Relaxed surfaces of ZnUO4 (Imma)

Miller indices refer to the conventional cell with roughly a = 6.6 Å, b = 7.0 Å, c = 6.5 Å. A slab's termination, or an adsorbate's site, needn't be the most stable one. Unless it was free, the lattice is the bulk crystal's, which may come from another functional.

A (001) slab (64 O, 16 U and 16 Zn atoms), relaxed in r2SCAN:
96
Lattice="7.0092 0 0 0 13.116 0 0 0 27.6556" pbc="T T F"
O 3.006 6.434 7.623
O 6.618 6.432 7.611
O 0.478 12.993 7.623
O 3.875 12.992 7.611
O 5.663 1.907 8.582
O 4.83 8.465 8.58
O 2.172 1.896 8.746
O 4.881 4.495 8.708
U 4.903 6.539 8.71
O 1.312 8.454 8.743
O 5.612 11.053 8.708
U 5.59 13.097 8.71
U 1.393 6.52 8.848
U 2.091 13.078 8.848
O 1.38 4.471 8.896
O 2.104 11.03 8.895
Zn 3.24 3.48 9.041
Zn 0.244 10.038 9.04
Zn 6.648 3.51 9.053
Zn 3.845 10.067 9.053
O 3.334 6.521 10.122
O 6.698 6.52 10.127
O 0.15 13.079 10.123
O 3.795 13.077 10.128
O 3.527 3.304 10.995
O 6.782 3.262 11.001
O 3.712 9.82 11.001
O 6.967 9.862 10.994
O 1.754 1.339 12.016
O 1.628 5.204 12.029
O 1.731 7.897 12.015
O 1.856 11.762 12.029
Zn 3.538 0.005 12.093
U 1.667 3.268 12.106
Zn 3.358 6.502 12.094
Zn 6.956 6.563 12.093
U 1.817 9.826 12.106
Zn 0.125 13.061 12.094
O 5.196 1.344 12.363
U 5.17 3.279 12.444
O 5.158 5.224 12.353
O 5.297 7.902 12.364
U 5.323 9.837 12.443
O 5.336 11.781 12.353
O 0.067 3.265 13.53
O 3.296 3.284 13.536
O 0.188 9.841 13.537
O 3.417 9.824 13.53
O 0.117 6.553 14.079
O 3.321 6.558 14.069
O 0.162 13.114 14.07
O 3.367 13.108 14.079
U 5.263 -0.001 15.133
U 5.231 6.558 15.132
O 5.214 1.941 15.232
O 5.193 4.613 15.225
O 5.279 8.499 15.233
O 5.301 11.171 15.227
Zn 3.39 3.285 15.511
Zn 6.926 3.278 15.506
U 1.724 6.556 15.532
Zn 0.095 9.843 15.511
Zn 3.567 9.837 15.507
U 1.76 13.113 15.532
O 1.7 1.926 15.596
O 1.673 4.625 15.598
O 1.784 8.484 15.599
O 1.811 11.183 15.601
O 3.657 -0.001 16.607
O 3.631 6.553 16.603
O 6.837 6.558 16.606
O 6.862 13.112 16.603
O 3.373 3.28 17.477
O 6.677 3.277 17.462
O 0.111 9.838 17.478
O 3.817 9.836 17.463
Zn 6.726 0.252 18.553
Zn 6.719 6.305 18.555
Zn 3.77 6.81 18.551
Zn 3.777 12.863 18.556
U 1.415 3.28 18.748
U 2.071 9.838 18.75
O 1.312 1.333 18.78
O 1.308 5.227 18.778
O 2.174 7.891 18.782
O 2.178 11.785 18.783
O 4.974 1.257 18.922
U 4.928 3.279 18.874
O 4.968 5.301 18.919
O 5.521 7.814 18.921
U 5.568 9.837 18.875
O 5.527 11.86 18.92
O 3.085 3.28 19.967
O 6.612 3.281 19.987
O 0.401 9.837 19.968
O 3.885 9.838 19.988

A (100) slab (32 O, 8 U and 8 Zn atoms), relaxed in r2SCAN:
48
Lattice="6.4642 0 0 0 7.0092 0 0 0 29.1382" pbc="T T F"
O 6.404 1.752 7.7
O 0.061 5.257 7.7
O 1.385 0.041 9.528
U 6.416 1.752 9.476
O 1.385 3.464 9.528
O 5.079 3.545 9.528
U 0.048 5.257 9.476
O 5.079 6.969 9.528
Zn 3.232 0 10.007
Zn 3.232 3.505 10.007
O 3.313 1.752 11.056
O 3.151 5.257 11.056
O 6.382 1.752 11.461
O 0.083 5.257 11.461
Zn 0 0 12.654
Zn 0 3.505 12.654
O 1.96 0.105 12.959
U 3.369 1.752 13.034
O 1.96 3.4 12.959
O 4.504 3.609 12.959
U 3.095 5.257 13.034
O 4.504 6.904 12.959
O 6.304 1.752 14.197
O 0.16 5.257 14.197
O 3.393 1.752 14.942
O 3.072 5.257 14.942
U 6.327 1.752 16.104
U 0.137 5.257 16.104
O 1.272 0.105 16.18
O 1.272 3.4 16.18
O 5.192 3.609 16.18
O 5.192 6.904 16.18
Zn 3.232 0 16.484
Zn 3.232 3.505 16.484
O 3.315 1.752 17.677
O 3.15 5.257 17.677
O 6.383 1.752 18.082
O 0.081 5.257 18.082
Zn 0 0 19.132
Zn 0 3.505 19.132
O 1.847 0.041 19.61
O 1.847 3.464 19.61
O 4.617 3.545 19.61
O 4.617 6.969 19.61
U 3.28 1.752 19.663
U 3.184 5.257 19.663
O 3.293 1.752 21.438
O 3.172 5.257 21.438
